Relaxed point defects in SrCa3Se4 (R-3m)

Each is one defect in a periodic cell, named by the atoms that it adds and removes. Nearby atoms may have rearranged, and its site needn't be the most stable one. Unless it was free, the lattice is the bulk crystal's, which may come from another functional.

One Se vacancy (Ca42Se55Sr14, charge +2), relaxed in r2SCAN+rVV10:
111
Lattice="-2.1182 -11.0063 0 -10.5908 -3.6688 0 -2.1182 -1.2229 -27.6967" pbc="T T T"
Sr -12.707 -14.683 -25.88
Sr -10.589 -11.007 -25.879
Sr -6.35 -11.004 -25.88
Sr -12.714 -7.336 -25.88
Sr -8.475 -7.34 -25.879
Sr -4.233 -7.339 -25.879
Sr -6.354 -3.666 -25.879
Se -10.597 -13.456 -23.968
Se -12.707 -9.778 -23.968
Se -8.466 -9.789 -23.968
Se -4.22 -9.789 -23.967
Se -10.603 -6.126 -23.965
Se -6.354 -6.115 -23.984
Se -4.238 -2.43 -23.966
Ca -6.334 -8.569 -22.371
Ca -8.488 -4.905 -22.37
Ca -4.24 -4.871 -22.371
Ca -12.692 -12.223 -22.342
Ca -8.485 -12.221 -22.342
Ca -10.591 -8.579 -22.342
Ca -2.117 -1.223 -22.324
Se -10.589 -11.008 -20.587
Se -8.411 -7.383 -20.637
Se -4.229 -7.264 -20.639
Se -6.421 -3.702 -20.636
Se -12.753 -14.702 -20.531
Se -6.309 -11.034 -20.53
Se -2.115 -3.62 -20.532
Ca -4.234 -9.581 -19.059
Ca -10.415 -6.218 -19.059
Ca -4.41 -2.549 -19.059
Ca -10.618 -13.449 -18.932
Ca -12.691 -9.763 -18.932
Ca -8.46 -9.81 -18.931
Ca -6.353 -6.118 -18.929
Se -12.733 -12.27 -17.222
Se -8.424 -12.234 -17.222
Se -6.33 -8.603 -17.228
Se -10.611 -8.523 -17.223
Se -8.518 -4.891 -17.231
Se -4.209 -4.854 -17.23
Ca -10.588 -11.009 -15.522
Ca -4.251 -7.362 -15.518
Ca -8.481 -7.315 -15.519
Ca -6.324 -3.674 -15.517
Ca -12.531 -14.574 -15.392
Ca -6.527 -10.909 -15.392
Ca -2.117 -3.877 -15.391
Se -4.237 -9.837 -13.922
Se -10.634 -6.089 -13.924
Se -6.352 -6.116 -13.866
Se -4.188 -2.424 -13.922
Se -10.521 -13.422 -13.815
Se -12.713 -9.861 -13.815
Se -8.531 -9.742 -13.816
Ca -12.705 -12.253 -12.085
Ca -8.453 -12.218 -12.085
Ca -10.609 -8.554 -12.085
Ca -6.351 -8.547 -12.112
Ca -8.457 -4.903 -12.112
Ca -4.248 -4.902 -12.112
Ca -2.117 -1.224 -12.129
Se -12.704 -14.692 -10.485
Se -10.589 -11.008 -10.469
Se -6.343 -10.997 -10.485
Se -8.477 -7.335 -10.485
Se -4.236 -7.346 -10.483
Se -6.345 -3.668 -10.484
Se -2.131 -3.665 -10.486
Ca -10.589 -13.456 -8.749
Ca -8.471 -9.782 -8.748
Ca -4.232 -9.789 -8.749
Ca -10.593 -6.119 -8.749
Ca -6.354 -6.117 -8.748
Ca -2.118 -6.115 -8.749
Ca -4.233 -2.443 -8.748
Se -12.708 -12.231 -7.103
Se -8.472 -12.23 -7.104
Se -10.591 -8.562 -7.102
Se -6.352 -8.562 -7.103
Se -8.472 -4.893 -7.104
Se -4.236 -4.892 -7.105
Se -2.116 -1.225 -7.101
Ca -12.708 -14.676 -5.395
Ca -10.59 -11.008 -5.396
Ca -6.355 -11.009 -5.397
Ca -8.472 -7.339 -5.397
Ca -4.236 -7.338 -5.396
Ca -6.353 -3.67 -5.396
Ca -2.119 -3.67 -5.395
Se -10.59 -13.453 -3.731
Se -8.472 -9.785 -3.731
Se -4.237 -9.785 -3.731
Se -10.59 -6.117 -3.731
Se -6.354 -6.116 -3.731
Se -2.118 -6.116 -3.732
Se -4.236 -2.447 -3.73
Sr -8.472 -12.231 -1.875
Sr -10.592 -8.562 -1.875
Sr -6.354 -8.561 -1.875
Sr -2.118 -8.561 -1.877
Sr -8.472 -4.892 -1.876
Sr -4.235 -4.893 -1.876
Sr -2.118 -1.225 -1.876
Se -10.589 -11.009 -0.004
Se -6.353 -11.006 -0.004
Se -8.475 -7.338 -0.005
Se -4.235 -7.337 -0.005
Se -6.353 -3.671 -0.005
Se -2.12 -3.67 -0.004
Se 0 0 -0.006

One Se vacancy (Ca42Se55Sr14, charge +1, atomic moments summing to 0.2 μB), relaxed in r2SCAN+rVV10:
111
Lattice="-2.1182 -11.0063 0 -10.5908 -3.6688 0 -2.1182 -1.2229 -27.6967" pbc="T T T"
Sr -12.707 -14.677 -25.859
Sr -10.592 -11.008 -25.858
Sr -6.35 -11.004 -25.86
Sr -12.711 -7.338 -25.86
Sr -8.472 -7.338 -25.857
Sr -4.234 -7.339 -25.858
Sr -6.355 -3.67 -25.859
Se -10.591 -13.454 -23.972
Se -12.708 -9.78 -23.971
Se -8.47 -9.786 -23.973
Se -4.231 -9.785 -23.972
Se -10.594 -6.12 -23.972
Se -6.353 -6.115 -23.976
Se -4.237 -2.441 -23.972
Ca -12.7 -12.229 -22.318
Ca -8.476 -12.225 -22.316
Ca -10.591 -8.569 -22.315
Ca -6.35 -8.565 -22.324
Ca -8.477 -4.894 -22.325
Ca -4.236 -4.886 -22.324
Ca -2.117 -1.222 -22.311
Se -12.729 -14.689 -20.569
Se -10.59 -11.008 -20.598
Se -6.332 -11.02 -20.57
Se -8.458 -7.348 -20.607
Se -4.232 -7.322 -20.611
Se -6.369 -3.676 -20.61
Se -2.117 -3.645 -20.57
Ca -4.235 -9.705 -18.969
Ca -10.524 -6.155 -18.968
Ca -4.304 -2.487 -18.968
Ca -10.6 -13.449 -18.924
Ca -12.701 -9.777 -18.925
Ca -8.468 -9.795 -18.925
Ca -6.352 -6.115 -18.923
Se -12.719 -12.252 -17.225
Se -8.448 -12.233 -17.224
Se -6.341 -8.579 -17.228
Se -10.602 -8.546 -17.224
Se -8.494 -4.891 -17.23
Se -4.223 -4.872 -17.226
Ca -12.638 -14.639 -15.484
Ca -10.589 -11.01 -15.53
Ca -6.419 -10.97 -15.484
Ca -8.475 -7.327 -15.529
Ca -4.243 -7.347 -15.529
Ca -6.344 -3.674 -15.528
Ca -2.116 -3.749 -15.483
Se -4.234 -9.809 -13.885
Se -10.611 -6.104 -13.883
Se -6.353 -6.116 -13.855
Se -4.214 -2.436 -13.885
Se -10.575 -13.447 -13.843
Se -12.71 -9.802 -13.844
Se -8.485 -9.775 -13.848
Ca -12.709 -12.237 -12.129
Ca -8.465 -12.227 -12.13
Ca -10.593 -8.559 -12.13
Ca -6.351 -8.557 -12.14
Ca -8.466 -4.9 -12.139
Ca -4.241 -4.896 -12.138
Ca -2.118 -1.224 -12.145
Se -12.706 -14.683 -10.479
Se -10.589 -11.009 -10.476
Se -6.349 -11.004 -10.478
Se -8.473 -7.338 -10.479
Se -4.236 -7.343 -10.48
Se -6.351 -3.669 -10.481
Se -2.122 -3.669 -10.481
Ca -10.59 -13.454 -8.77
Ca -8.473 -9.784 -8.77
Ca -4.232 -9.786 -8.768
Ca -10.592 -6.119 -8.769
Ca -6.353 -6.117 -8.769
Ca -2.117 -6.116 -8.771
Ca -4.235 -2.446 -8.769
Se -12.707 -12.23 -7.1
Se -8.472 -12.23 -7.101
Se -10.59 -8.563 -7.099
Se -6.354 -8.564 -7.102
Se -8.472 -4.894 -7.102
Se -4.235 -4.893 -7.102
Se -2.117 -1.225 -7.1
Ca -12.707 -14.677 -5.404
Ca -10.589 -11.009 -5.403
Ca -6.354 -11.009 -5.402
Ca -8.471 -7.339 -5.403
Ca -4.236 -7.339 -5.404
Ca -6.353 -3.671 -5.405
Ca -2.118 -3.67 -5.403
Se -10.589 -13.454 -3.729
Se -8.472 -9.786 -3.731
Se -4.235 -9.785 -3.73
Se -10.59 -6.116 -3.73
Se -6.353 -6.116 -3.729
Se -2.117 -6.117 -3.73
Se -4.237 -2.449 -3.729
Sr -8.47 -12.229 -1.868
Sr -10.589 -8.562 -1.868
Sr -6.356 -8.563 -1.87
Sr -2.117 -8.561 -1.869
Sr -8.472 -4.895 -1.869
Sr -4.235 -4.893 -1.869
Sr -2.119 -1.225 -1.868
Se -10.59 -11.008 -0.005
Se -6.353 -11.006 -0.002
Se -8.472 -7.338 -0.003
Se -4.236 -7.338 -0.006
Se -10.589 -3.67 -0.006
Se -6.354 -3.671 -0.007
Se -2.118 -3.671 -0.005

One Sr vacancy (Ca42Se56Sr13, charge -2), relaxed in r2SCAN+rVV10:
111
Lattice="-2.1182 -11.0063 0 -10.5908 -3.6688 0 -2.1182 -1.2229 -27.6967" pbc="T T T"
Se -14.796 -15.876 -27.63
Se -8.514 -12.21 -27.629
Se -4.241 -4.935 -27.631
Sr -12.703 -14.665 -25.87
Sr -10.608 -11 -25.872
Sr -6.361 -11.036 -25.912
Sr -12.74 -7.324 -25.912
Sr -8.475 -7.338 -25.873
Sr -4.235 -7.347 -25.872
Sr -6.329 -3.657 -25.912
Se -8.472 -9.778 -23.955
Se -10.591 -6.121 -23.956
Se -6.365 -6.116 -23.953
Se -10.586 -13.45 -23.947
Se -12.716 -9.78 -23.942
Se -4.243 -9.788 -23.944
Se -4.24 -2.443 -23.945
Ca -12.709 -12.231 -22.316
Ca -8.474 -12.225 -22.318
Ca -10.593 -8.56 -22.321
Ca -6.359 -8.561 -22.318
Ca -8.476 -4.889 -22.321
Ca -4.245 -4.889 -22.322
Ca -2.119 -1.227 -22.32
Se -12.712 -14.677 -20.583
Se -10.593 -11.004 -20.583
Se -6.355 -11.006 -20.583
Se -8.475 -7.336 -20.584
Se -4.239 -7.336 -20.586
Se -6.358 -3.669 -20.583
Se -2.12 -3.671 -20.585
Ca -10.594 -13.451 -18.927
Ca -12.712 -9.784 -18.925
Ca -8.473 -9.782 -18.927
Ca -4.239 -9.781 -18.927
Ca -10.593 -6.116 -18.926
Ca -6.356 -6.115 -18.926
Ca -4.238 -2.446 -18.927
Se -12.711 -12.231 -17.218
Se -8.474 -12.23 -17.219
Se -10.592 -8.561 -17.219
Se -6.356 -8.561 -17.218
Se -8.474 -4.891 -17.221
Se -4.238 -4.89 -17.219
Se -2.12 -1.222 -17.22
Ca -12.709 -14.677 -15.535
Ca -10.592 -11.006 -15.535
Ca -6.356 -11.007 -15.535
Ca -8.475 -7.336 -15.536
Ca -4.238 -7.336 -15.536
Ca -6.357 -3.67 -15.535
Ca -2.118 -3.669 -15.536
Se -10.591 -13.452 -13.856
Se -8.474 -9.782 -13.856
Se -4.237 -9.783 -13.857
Se -10.592 -6.115 -13.854
Se -6.356 -6.116 -13.854
Se -2.12 -6.115 -13.855
Se -4.236 -2.447 -13.856
Ca -12.71 -12.232 -12.144
Ca -8.472 -12.228 -12.145
Ca -10.593 -8.561 -12.145
Ca -6.354 -8.563 -12.145
Ca -8.473 -4.891 -12.145
Ca -4.238 -4.892 -12.145
Ca -2.12 -1.221 -12.143
Se -12.709 -14.678 -10.489
Se -10.592 -11.007 -10.497
Se -6.356 -11.006 -10.489
Se -8.475 -7.338 -10.495
Se -4.237 -7.338 -10.494
Se -6.355 -3.668 -10.493
Se -2.121 -3.668 -10.492
Ca -10.592 -13.449 -8.755
Ca -8.478 -9.783 -8.755
Ca -4.236 -9.78 -8.753
Ca -10.591 -6.122 -8.752
Ca -6.357 -6.116 -8.758
Ca -2.117 -6.116 -8.756
Ca -4.242 -2.446 -8.752
Se -12.703 -12.229 -7.123
Se -8.478 -12.22 -7.122
Se -10.597 -8.57 -7.119
Se -6.363 -8.563 -7.126
Se -8.474 -4.885 -7.128
Se -4.234 -4.897 -7.128
Se -2.12 -1.222 -7.131
Ca -10.594 -11.009 -5.376
Ca -8.472 -7.331 -5.37
Ca -4.245 -7.337 -5.37
Ca -6.353 -3.673 -5.372
Ca -12.747 -14.695 -5.328
Ca -6.324 -11.03 -5.327
Ca -2.12 -3.629 -5.33
Se -4.239 -9.74 -3.792
Se -10.558 -6.137 -3.789
Se -4.274 -2.47 -3.788
Se -10.589 -13.443 -3.725
Se -8.488 -9.785 -3.725
Se -6.358 -6.113 -3.699
Se -2.114 -6.122 -3.728
Sr -8.381 -12.227 -1.857
Sr -6.307 -8.642 -1.861
Sr -2.168 -8.641 -1.856
Sr -10.645 -8.48 -1.853
Sr -8.571 -4.892 -1.861
Sr -4.192 -4.812 -1.86
Se -10.593 -11.009 -0.029
Se -8.462 -7.335 -0.006
Se -4.246 -7.328 -0.002
Se -6.364 -3.68 -0.004

One Sr vacancy (Ca42Se56Sr13, charge -1, atomic moments summing to 0.6 μB), relaxed in r2SCAN+rVV10:
111
Lattice="-2.1182 -11.0063 0 -10.5908 -3.6688 0 -2.1182 -1.2229 -27.6967" pbc="T T T"
Se -14.805 -15.885 -27.64
Se -8.496 -12.214 -27.643
Se -4.232 -4.922 -27.641
Sr -10.597 -11.006 -25.853
Sr -6.36 -11.031 -25.878
Sr -12.723 -7.329 -25.873
Sr -8.473 -7.337 -25.853
Sr -6.332 -3.652 -25.883
Sr -12.701 -14.671 -25.838
Sr -4.23 -7.349 -25.841
Se -10.588 -13.452 -23.952
Se -8.474 -9.778 -23.96
Se -4.242 -9.789 -23.952
Se -10.589 -6.12 -23.958
Se -6.362 -6.112 -23.963
Se -4.237 -2.445 -23.952
Se -12.712 -9.78 -23.95
Ca -12.709 -12.229 -22.297
Ca -8.47 -12.226 -22.302
Ca -10.59 -8.561 -22.3
Ca -6.358 -8.559 -22.303
Ca -8.471 -4.892 -22.302
Ca -4.243 -4.89 -22.302
Ca -2.118 -1.228 -22.3
Se -12.711 -14.676 -20.592
Se -10.591 -11.007 -20.59
Se -6.354 -11.005 -20.591
Se -8.473 -7.337 -20.589
Se -4.239 -7.337 -20.592
Se -6.358 -3.667 -20.59
Se -2.12 -3.671 -20.591
Ca -10.594 -13.452 -18.915
Ca -12.712 -9.784 -18.917
Ca -8.473 -9.783 -18.917
Ca -4.237 -9.782 -18.916
Ca -10.593 -6.116 -18.918
Ca -6.355 -6.114 -18.918
Ca -4.238 -2.447 -18.917
Se -12.711 -12.229 -17.22
Se -8.474 -12.23 -17.221
Se -10.592 -8.561 -17.221
Se -6.357 -8.559 -17.221
Se -8.475 -4.893 -17.222
Se -4.238 -4.892 -17.22
Se -2.12 -1.223 -17.222
Ca -12.71 -14.675 -15.536
Ca -10.593 -11.007 -15.535
Ca -6.357 -11.006 -15.535
Ca -8.475 -7.337 -15.534
Ca -4.239 -7.338 -15.534
Ca -6.358 -3.669 -15.535
Ca -2.119 -3.668 -15.535
Se -10.593 -13.452 -13.851
Se -8.475 -9.783 -13.852
Se -4.238 -9.785 -13.852
Se -10.594 -6.113 -13.852
Se -6.356 -6.114 -13.852
Se -2.121 -6.115 -13.853
Se -4.238 -2.446 -13.852
Ca -12.713 -12.23 -12.154
Ca -8.474 -12.228 -12.154
Ca -10.595 -8.559 -12.155
Ca -6.357 -8.561 -12.156
Ca -8.475 -4.892 -12.154
Ca -4.239 -4.892 -12.154
Ca -2.122 -1.223 -12.152
Se -12.712 -14.676 -10.484
Se -10.594 -11.006 -10.49
Se -6.357 -11.003 -10.483
Se -8.477 -7.338 -10.486
Se -4.24 -7.338 -10.485
Se -6.358 -3.668 -10.486
Se -2.123 -3.669 -10.484
Ca -10.597 -13.449 -8.773
Ca -8.48 -9.783 -8.773
Ca -4.238 -9.78 -8.77
Ca -10.595 -6.118 -8.772
Ca -6.36 -6.114 -8.776
Ca -2.12 -6.116 -8.773
Ca -4.244 -2.444 -8.773
Se -12.705 -12.229 -7.112
Se -8.481 -12.222 -7.116
Se -10.599 -8.568 -7.113
Se -6.366 -8.56 -7.119
Se -8.475 -4.886 -7.118
Se -4.236 -4.895 -7.118
Se -2.124 -1.224 -7.123
Ca -12.746 -14.696 -5.358
Ca -10.595 -11.007 -5.395
Ca -6.335 -11.022 -5.364
Ca -8.48 -7.332 -5.39
Ca -4.249 -7.339 -5.398
Ca -6.355 -3.669 -5.399
Ca -2.121 -3.635 -5.36
Se -4.24 -9.752 -3.783
Se -10.565 -6.133 -3.781
Se -4.265 -2.462 -3.785
Se -10.583 -13.448 -3.724
Se -8.482 -9.786 -3.725
Se -6.351 -6.109 -3.7
Se -2.119 -6.128 -3.724
Sr -8.386 -12.224 -1.859
Sr -6.315 -8.635 -1.861
Sr -2.162 -8.635 -1.865
Sr -10.631 -8.49 -1.865
Sr -8.559 -4.899 -1.867
Sr -4.198 -4.815 -1.864
Se -10.599 -11.018 -0.028
Se -8.465 -7.339 -0.005
Se -4.237 -7.322 -0.005
Se -6.368 -3.674 -0.004

One Ca vacancy (Ca41Se56Sr14, charge -1, atomic moments summing to 0.6 μB), relaxed in r2SCAN+rVV10:
111
Lattice="-2.1182 -11.0063 0 -10.5908 -3.6688 0 -2.1182 -1.2229 -27.6967" pbc="T T T"
Sr -12.71 -14.678 -25.845
Sr -10.588 -11.005 -25.842
Sr -6.355 -11.009 -25.844
Sr -12.706 -7.338 -25.842
Sr -8.474 -7.34 -25.844
Sr -4.235 -7.338 -25.843
Sr -6.351 -3.669 -25.841
Se -10.592 -13.454 -23.978
Se -12.709 -9.786 -23.975
Se -8.469 -9.783 -23.974
Se -4.235 -9.782 -23.975
Se -10.587 -6.113 -23.973
Se -6.354 -6.116 -23.976
Se -4.234 -2.447 -23.974
Ca -12.705 -12.231 -22.277
Ca -8.473 -12.231 -22.281
Ca -10.59 -8.562 -22.281
Ca -6.353 -8.561 -22.277
Ca -8.469 -4.891 -22.277
Ca -4.237 -4.893 -22.279
Ca -2.117 -1.224 -22.279
Se -12.709 -14.679 -20.604
Se -10.587 -11.006 -20.603
Se -6.353 -11.007 -20.604
Se -8.474 -7.339 -20.604
Se -4.233 -7.34 -20.604
Se -6.352 -3.667 -20.601
Se -2.118 -3.67 -20.604
Ca -10.594 -13.454 -18.885
Ca -12.709 -9.785 -18.884
Ca -8.469 -9.784 -18.883
Ca -4.231 -9.785 -18.883
Ca -10.593 -6.119 -18.881
Ca -6.353 -6.117 -18.89
Ca -4.235 -2.443 -18.883
Se -12.703 -12.234 -17.227
Se -8.474 -12.225 -17.23
Se -10.596 -8.567 -17.229
Se -6.351 -8.567 -17.232
Se -8.477 -4.893 -17.233
Se -4.232 -4.889 -17.235
Se -2.118 -1.224 -17.229
Ca -12.752 -14.7 -15.452
Ca -10.59 -11.008 -15.513
Ca -6.317 -11.033 -15.455
Ca -8.462 -7.349 -15.514
Ca -4.235 -7.323 -15.514
Ca -6.366 -3.675 -15.514
Ca -2.115 -3.624 -15.454
Se -10.6 -13.448 -13.853
Se -12.7 -9.782 -13.853
Se -8.472 -9.796 -13.851
Se -4.238 -9.713 -13.886
Se -10.529 -6.152 -13.886
Se -4.294 -2.484 -13.886
Se -6.355 -6.116 -13.843
Ca -12.732 -12.271 -12.159
Ca -8.423 -12.233 -12.162
Ca -6.33 -8.602 -12.164
Ca -10.613 -8.521 -12.163
Ca -8.519 -4.89 -12.165
Ca -4.211 -4.853 -12.168
Se -10.587 -11.009 -10.488
Se -8.471 -7.328 -10.479
Se -4.242 -7.342 -10.476
Se -6.342 -3.676 -10.477
Se -12.646 -14.64 -10.445
Se -6.413 -10.973 -10.444
Se -2.113 -3.742 -10.445
Ca -4.232 -9.833 -8.873
Ca -10.625 -6.089 -8.871
Ca -4.189 -2.426 -8.874
Ca -10.578 -13.45 -8.812
Ca -8.48 -9.776 -8.813
Ca -6.352 -6.117 -8.814
Ca -2.114 -6.131 -8.811
Se -12.71 -12.234 -7.091
Se -8.465 -12.233 -7.096
Se -10.591 -8.557 -7.092
Se -6.345 -8.558 -7.098
Se -8.466 -4.9 -7.096
Se -4.241 -4.892 -7.099
Se -2.115 -1.224 -7.097
Ca -12.705 -14.681 -5.441
Ca -10.586 -11.009 -5.433
Ca -6.351 -11.006 -5.442
Ca -8.471 -7.339 -5.44
Ca -4.235 -7.339 -5.438
Ca -6.348 -3.668 -5.438
Ca -2.122 -3.669 -5.442
Se -10.591 -13.457 -3.728
Se -8.468 -9.784 -3.726
Se -4.235 -9.787 -3.727
Se -10.591 -6.118 -3.726
Se -6.355 -6.116 -3.727
Se -2.117 -6.113 -3.728
Se -4.234 -2.444 -3.724
Sr -8.475 -12.232 -1.874
Sr -10.59 -8.564 -1.873
Sr -6.351 -8.56 -1.871
Sr -2.117 -8.561 -1.873
Sr -8.471 -4.892 -1.87
Sr -4.237 -4.893 -1.873
Sr -2.116 -1.223 -1.871
Se -10.589 -11.007 -0.002
Se -6.356 -11.009 -0.005
Se -8.473 -7.339 -0.005
Se -4.234 -7.338 -0.002
Se -6.351 -3.668 -0.001
Se -2.117 -3.67 -0.004
Se 0 -0.001 -0.004

One interstitial Sr atom (Ca42Se56Sr15, charge +2), relaxed in r2SCAN+rVV10:
113
Lattice="-2.1182 -11.0063 0 -10.5908 -3.6688 0 -2.1182 -1.2229 -27.6967" pbc="T T T"
Sr -6.355 -3.66 -26.341
Sr -10.569 -10.971 -25.952
Sr -8.509 -7.331 -25.954
Sr -12.762 -14.695 -25.93
Sr -6.344 -10.94 -25.934
Sr -12.694 -7.368 -25.95
Sr -4.188 -7.373 -25.932
Se -10.725 -13.37 -24.051
Se -6.348 -6.285 -24.051
Se -4.095 -2.346 -24.054
Se -12.66 -9.819 -23.999
Se -4.234 -9.782 -23.97
Se -8.467 -9.718 -24.002
Se -10.646 -6.14 -24.001
Sr -6.344 -3.675 -23.202
Ca -10.588 -8.56 -22.279
Ca -12.738 -12.26 -22.243
Ca -6.309 -8.575 -22.243
Ca -2.127 -1.177 -22.243
Ca -8.481 -11.783 -22.1
Ca -8.851 -5.124 -22.096
Ca -3.838 -5.111 -22.084
Se -12.753 -14.667 -20.511
Se -10.648 -10.968 -20.528
Se -6.324 -10.969 -20.51
Se -8.474 -7.407 -20.527
Se -4.218 -7.385 -20.508
Se -12.645 -7.302 -20.526
Se -6.354 -3.666 -20.44
Ca -10.619 -13.432 -18.779
Ca -4.234 -9.783 -18.758
Ca -6.354 -6.149 -18.779
Ca -4.205 -2.428 -18.779
Ca -12.695 -9.779 -18.747
Ca -8.483 -9.777 -18.75
Ca -10.589 -6.128 -18.748
Se -12.707 -12.226 -17.152
Se -8.473 -12.232 -17.177
Se -6.357 -8.563 -17.154
Se -8.467 -4.89 -17.179
Se -4.237 -4.888 -17.178
Se -2.114 -1.223 -17.154
Se -10.589 -8.561 -17.141
Ca -6.354 -3.67 -15.454
Ca -12.701 -14.677 -15.439
Ca -10.585 -11.011 -15.433
Ca -6.357 -11.01 -15.439
Ca -8.47 -7.331 -15.434
Ca -4.238 -7.332 -15.439
Ca -2.122 -3.669 -15.434
Se -10.587 -13.454 -13.816
Se -8.47 -9.783 -13.814
Se -4.234 -9.783 -13.82
Se -10.591 -6.113 -13.812
Se -6.352 -6.111 -13.815
Se -2.118 -6.116 -13.815
Se -4.239 -2.447 -13.817
Ca -12.709 -12.231 -12.12
Ca -8.47 -12.229 -12.119
Ca -10.589 -8.561 -12.12
Ca -6.35 -8.562 -12.121
Ca -8.471 -4.891 -12.12
Ca -4.235 -4.891 -12.119
Ca -2.119 -1.22 -12.121
Se -12.708 -14.676 -10.471
Se -10.589 -11.007 -10.473
Se -6.353 -11.006 -10.469
Se -8.47 -7.338 -10.473
Se -4.236 -7.337 -10.472
Se -6.353 -3.668 -10.471
Se -2.116 -3.667 -10.473
Ca -10.59 -13.45 -8.803
Ca -8.473 -9.782 -8.802
Ca -4.233 -9.784 -8.802
Ca -10.589 -6.116 -8.802
Ca -6.354 -6.114 -8.801
Ca -2.117 -6.114 -8.804
Ca -4.234 -2.446 -8.801
Se -12.707 -12.228 -7.128
Se -8.469 -12.227 -7.126
Se -10.593 -8.562 -7.127
Se -6.35 -8.562 -7.128
Se -8.472 -4.887 -7.129
Se -4.237 -4.891 -7.126
Se -2.117 -1.225 -7.125
Ca -12.709 -14.672 -5.48
Ca -10.59 -11.008 -5.48
Ca -6.346 -11.006 -5.477
Ca -8.471 -7.335 -5.49
Ca -4.233 -7.336 -5.481
Ca -6.357 -3.662 -5.478
Ca -2.121 -3.674 -5.477
Se -10.602 -13.451 -3.78
Se -8.458 -9.775 -3.794
Se -4.228 -9.771 -3.78
Se -10.592 -6.129 -3.793
Se -6.365 -6.104 -3.794
Se -2.111 -6.125 -3.781
Se -4.236 -2.445 -3.773
Sr -8.489 -12.213 -2.002
Sr -10.57 -8.583 -1.981
Sr -6.344 -8.527 -1.983
Sr -8.504 -4.896 -1.982
Sr -4.236 -4.911 -2.001
Sr -2.097 -1.212 -2.001
Sr -2.117 -8.558 -1.94
Se -10.562 -11.021 -0.05
Se -6.34 -10.945 -0.111
Se -8.473 -7.334 -0.076
Se -4.236 -7.304 -0.053
Se -6.408 -3.682 -0.109
Se -2.077 -3.707 -0.106
Se -0.024 -0.013 -0.05

One interstitial Sr atom (Ca42Se56Sr15, charge +1, atomic moments summing to 0.3 μB), relaxed in r2SCAN+rVV10:
113
Lattice="-2.1182 -11.0063 0 -10.5908 -3.6688 0 -2.1182 -1.2229 -27.6967" pbc="T T T"
Sr -6.371 -3.67 -26.309
Sr -12.753 -14.699 -25.92
Sr -10.566 -10.97 -25.943
Sr -6.346 -10.945 -25.927
Sr -12.702 -7.37 -25.942
Sr -4.191 -7.371 -25.923
Sr -8.51 -7.325 -25.943
Se -4.098 -2.344 -24.057
Se -10.727 -13.362 -24.049
Se -12.656 -9.821 -24.004
Se -4.23 -9.786 -23.974
Se -8.462 -9.712 -24.009
Se -6.343 -6.291 -24.047
Se -10.658 -6.145 -24.005
Sr -6.347 -3.676 -23.187
Ca -12.738 -12.254 -22.253
Ca -10.585 -8.566 -22.291
Ca -6.307 -8.575 -22.252
Ca -2.127 -1.18 -22.252
Ca -8.473 -11.791 -22.12
Ca -8.848 -5.12 -22.13
Ca -3.84 -5.099 -22.104
Se -12.753 -14.671 -20.514
Se -10.642 -10.974 -20.526
Se -6.326 -10.97 -20.509
Se -8.478 -7.402 -20.529
Se -4.22 -7.378 -20.508
Se -12.646 -7.307 -20.523
Se -6.363 -3.674 -20.418
Ca -10.62 -13.432 -18.799
Ca -12.694 -9.778 -18.768
Ca -8.482 -9.777 -18.772
Ca -4.231 -9.781 -18.781
Ca -6.354 -6.151 -18.798
Ca -10.583 -6.124 -18.771
Ca -4.204 -2.429 -18.801
Se -8.473 -12.233 -17.172
Se -6.358 -8.565 -17.151
Se -8.469 -4.891 -17.17
Se -4.238 -4.889 -17.172
Se -2.115 -1.223 -17.153
Se -12.71 -12.227 -17.148
Se -10.59 -8.561 -17.14
Ca -12.702 -14.678 -15.454
Ca -6.355 -11.01 -15.454
Ca -4.237 -7.332 -15.455
Ca -6.354 -3.669 -15.466
Ca -2.121 -3.669 -15.451
Ca -10.584 -11.01 -15.449
Ca -8.47 -7.33 -15.449
Se -10.588 -13.453 -13.811
Se -8.471 -9.783 -13.811
Se -4.234 -9.783 -13.816
Se -10.592 -6.115 -13.808
Se -6.353 -6.112 -13.81
Se -2.118 -6.116 -13.812
Se -4.239 -2.448 -13.814
Ca -12.709 -12.23 -12.125
Ca -8.469 -12.229 -12.125
Ca -10.589 -8.561 -12.125
Ca -6.351 -8.563 -12.126
Ca -8.471 -4.891 -12.125
Ca -4.235 -4.891 -12.125
Ca -2.119 -1.22 -12.126
Se -12.707 -14.676 -10.47
Se -10.589 -11.007 -10.472
Se -6.353 -11.005 -10.468
Se -8.47 -7.337 -10.472
Se -4.236 -7.337 -10.47
Se -6.353 -3.668 -10.47
Se -2.116 -3.667 -10.471
Ca -10.589 -13.45 -8.8
Ca -8.473 -9.781 -8.799
Ca -4.232 -9.783 -8.799
Ca -10.588 -6.116 -8.799
Ca -6.354 -6.114 -8.798
Ca -2.117 -6.114 -8.801
Ca -4.234 -2.446 -8.799
Se -12.706 -12.227 -7.13
Se -8.468 -12.226 -7.128
Se -10.592 -8.562 -7.129
Se -6.35 -8.562 -7.13
Se -8.472 -4.887 -7.131
Se -4.235 -4.89 -7.128
Se -2.116 -1.224 -7.128
Ca -12.71 -14.672 -5.468
Ca -10.59 -11.008 -5.468
Ca -6.346 -11.005 -5.464
Ca -8.471 -7.335 -5.477
Ca -4.233 -7.337 -5.469
Ca -6.356 -3.662 -5.468
Ca -2.121 -3.672 -5.465
Se -10.599 -13.449 -3.782
Se -8.458 -9.775 -3.793
Se -4.227 -9.771 -3.781
Se -10.591 -6.126 -3.794
Se -6.361 -6.104 -3.795
Se -2.111 -6.123 -3.784
Se -4.234 -2.444 -3.778
Sr -8.487 -12.215 -1.976
Sr -10.574 -8.582 -1.956
Sr -6.345 -8.53 -1.956
Sr -8.504 -4.896 -1.96
Sr -4.237 -4.908 -1.975
Sr -2.102 -1.215 -1.971
Sr -2.118 -8.557 -1.918
Se -10.562 -11.019 -0.051
Se -6.339 -10.951 -0.108
Se -8.472 -7.33 -0.08
Se -4.235 -7.305 -0.054
Se -6.405 -3.682 -0.119
Se -2.082 -3.703 -0.106
Se -0.017 -0.009 -0.055
